Relaxed structures: Y2C3N6

In Y2C3N6, one Y atom in 6 was replaced by Sn or Sm. All runs used one cell of 33 atoms, in which the atoms and the lattice relaxed.

Sn substituting for Y in Y2C3N6 (C2/m), 1 in 6, relaxed in PBEsol:
33
Lattice="0.4974 3.7338 -5.1725 -7.0818 -1.8692 -0.0046 -0.5023 7.5004 5.196" pbc="T T T"
C -6.577 1.869 -5.169
N -6.559 1.894 -3.939
N -4.07 3.73 -3.434
Y -1.618 3.742 -2.941
Sn -4.951 1.871 -2.246
Y -4.981 5.609 -2.226
N -2.511 1.86 -1.721
N -2.537 5.615 -1.716
N -0.036 3.743 -1.241
N -0.069 7.492 -1.217
N -4.818 -0.043 -0.714
N -4.781 3.786 -0.708
N -4.801 7.475 -0.699
C -2.377 1.872 -0.481
C -2.391 5.621 -0.479
C -2.388 9.365 -0.47
C -7.075 1.874 -0.014
C -0.003 7.492 0.01
C -4.711 -0.014 0.494
C -4.696 3.755 0.502
C -4.695 7.49 0.509
N -2.292 1.882 0.729
N -2.287 5.628 0.731
N -2.28 9.373 0.739
N -7.036 1.874 1.212
N -7.021 5.625 1.232
N -4.559 3.745 1.743
N -4.541 7.5 1.749
Y -2.127 3.756 2.237
Y -2.109 7.493 2.242
Y -5.477 5.621 2.967
N -3.038 5.624 3.466
N -0.558 7.486 3.975

Sn substituting for Y in Y2C3N6 (C2/m), 1 in 6, relaxed in r2SCAN:
33
Lattice="0.5171 3.7617 -5.177 -7.1618 -1.8833 0.0146 -0.5222 7.5573 5.2012" pbc="T T T"
C -6.634 1.877 -5.149
N -6.623 1.9 -3.923
N -4.117 3.755 -3.434
Y -1.629 3.768 -2.938
Sn -5.02 1.889 -2.24
Y -5.031 5.65 -2.213
N -2.516 1.876 -1.703
N -2.556 5.656 -1.699
N -0.01 3.777 -1.242
N -0.056 7.548 -1.212
N -4.865 -0.04 -0.699
N -4.829 3.808 -0.696
N -4.847 7.534 -0.681
C -2.399 1.886 -0.47
C -2.417 5.663 -0.468
C -2.416 9.436 -0.46
C -7.146 1.892 0
C -0.005 7.55 0.01
C -4.769 -0.015 0.504
C -4.751 3.781 0.509
C -4.751 7.55 0.522
N -2.328 1.893 0.735
N -2.321 5.671 0.736
N -2.316 9.444 0.743
N -7.126 1.889 1.22
N -7.117 5.67 1.247
N -4.621 3.773 1.745
N -4.607 7.561 1.757
Y -2.158 3.782 2.242
Y -2.143 7.553 2.253
Y -5.547 5.666 2.983
N -3.078 5.665 3.486
N -0.565 7.538 3.993

Sn substituting for Y in Y2C3N6 (C2/m), 1 in 6, relaxed in HSE06:
33
Lattice="0.5183 3.7694 -5.1542 -7.1655 -1.8892 0.0144 -0.5249 7.5911 5.1913" pbc="T T T"
N -6.63 1.885 -3.906
N -4.129 3.761 -3.416
Y -1.633 3.778 -2.918
Sn -5.041 1.892 -2.245
Y -5.031 5.672 -2.2
N -2.49 1.881 -1.688
N -2.557 5.673 -1.683
N 0.004 3.8 -1.241
N -0.052 7.578 -1.202
N -4.881 -0.05 -0.696
N -4.836 3.84 -0.684
N -4.854 7.56 -0.668
C -2.389 1.893 -0.458
C -2.419 5.684 -0.455
C -2.42 9.472 -0.444
C -7.143 1.908 -0.001
C -0.007 7.581 0.016
C -7.161 9.455 0.062
C -4.782 -0.021 0.501
C -4.753 3.808 0.514
C -4.756 7.578 0.529
N -2.33 1.903 0.745
N -2.319 5.696 0.744
N -2.32 9.483 0.754
N -7.132 1.902 1.213
N -7.128 5.696 1.249
N -4.623 3.792 1.748
N -4.612 7.593 1.762
Y -2.164 3.799 2.242
Y -2.148 7.585 2.258
Y -5.547 5.688 2.973
N -3.082 5.691 3.481
N -0.559 7.556 3.986

Sm substituting for Y in Y2C3N6 (C2/m), 1 in 6, spin-polarized, relaxed in PBEsol:
33
Lattice="0.5131 3.7664 -5.1993 -7.0999 -1.8841 0.0164 -0.5121 7.5347 5.2008" pbc="T T T"
N -6.576 1.869 -3.967
N -4.048 3.8 -3.46
Y -1.622 3.77 -2.962
Sm -4.958 1.883 -2.195
Y -4.981 5.666 -2.22
N -2.463 1.868 -1.729
N -2.533 5.661 -1.728
N -0.121 3.79 -1.203
N -0.058 7.545 -1.225
N -4.834 -0.074 -0.702
N -4.812 3.837 -0.695
N -4.815 7.54 -0.716
C -2.353 1.881 -0.487
C -2.384 5.652 -0.49
C -2.392 9.415 -0.49
C -0.03 3.782 0.019
C 0 7.542 0.001
C -4.721 -0.022 0.505
C -4.708 3.802 0.514
C -4.702 7.522 0.494
N -2.287 1.892 0.725
N -2.279 5.645 0.72
N -2.303 9.413 0.721
N -7.041 5.655 1.246
N -7.045 1.89 1.265
N -4.544 7.501 1.729
N -4.559 3.765 1.75
Y -2.116 3.769 2.243
Y -2.115 7.527 2.225
Y -5.475 5.638 2.966
N -3.037 5.652 3.468
N -0.553 7.502 3.96
C -0.53 7.511 5.188
